Relaxed structures: ZrSSe on ZrS2

In the stack, the two sheets are strained by up to about 3% to share a cell.

The stack (S21Se7Zr14), relaxed in r2SCAN+rVV10:
42
Lattice="9.808 0 0 -4.904 8.494 0 0 0 23.2414" pbc="T T F"
S 4.205 0.808 7.013
S 0.7 2.022 7.013
S 7.005 3.238 7.013
S 3.501 4.449 7.013
S 0 5.662 7.014
S -3.503 6.878 7.013
S 2.804 8.088 7.013
Zr 0 0 8.444
Zr 6.305 1.213 8.441
Zr 2.802 2.427 8.441
Zr -0.7 3.64 8.441
Zr 5.604 4.854 8.441
Zr 2.102 6.067 8.442
Zr -1.402 7.28 8.442
S 2.104 0.401 9.873
S 8.408 1.622 9.869
S 4.902 2.83 9.86
S 1.401 4.042 9.874
S -2.106 5.26 9.872
S 4.202 6.471 9.875
S 0.705 7.686 9.868
Se 8.015 0.57 13.224
Se 1.71 1.79 13.221
Se 5.217 3.003 13.234
Se -1.089 4.213 13.221
Se 2.413 5.429 13.219
Se 5.917 6.642 13.218
Se -0.395 7.856 13.225
Zr 0.31 0.17 14.852
Zr 3.812 1.383 14.853
Zr 7.316 2.596 14.853
Zr 1.01 3.811 14.855
Zr 4.513 5.025 14.853
Zr -1.792 6.237 14.854
Zr 1.711 7.451 14.854
S 5.916 0.977 16.255
S -0.39 2.193 16.253
S 3.111 3.407 16.253
S 6.617 4.619 16.253
S 0.31 5.832 16.253
S 3.814 7.046 16.256
S -2.492 8.26 16.255
